Relaxed crystal structures

VWO4 (P2/c), relaxed in r2SCANh:
{"group": "P2/c", "cell": {"a": 4.682, "b": 5.729, "c": 4.939, "beta": 89.53}, "sites": [["V", "2f", 0.5, 0.6502, 0.25], ["W", "2e", 0, 0.1748, 0.25], ["O", "4g", 0.2164, 0.893, 0.4314], ["O", "4g", 0.2522, 0.3729, 0.4003]]}

NbVO4 (P21212), relaxed in r2SCANh:
{"group": "P2_12_12", "cell": {"a": 4.595, "b": 5.092, "c": 5.592}, "sites": [["V", "2a", 0, 0, 0.9006], ["Nb", "2b", 0, 0.5, 0.6207], ["O", "4c", 0.2701, 0.1604, 0.1283], ["O", "4c", 0.7258, 0.3314, 0.3765]]}

NbVO4 (P-421m), relaxed in r2SCAN+U:
{"group": "P-42_1m", "cell": {"a": 4.677, "c": 6.078}, "sites": [["V", "2c", 0, 0.5, 0.1242], ["Nb", "2c", 0, 0.5, 0.6389], ["O", "4e", 0.2991, 0.7991, 0.1306], ["O", "4e", 0.3011, 0.8011, 0.6199]]}
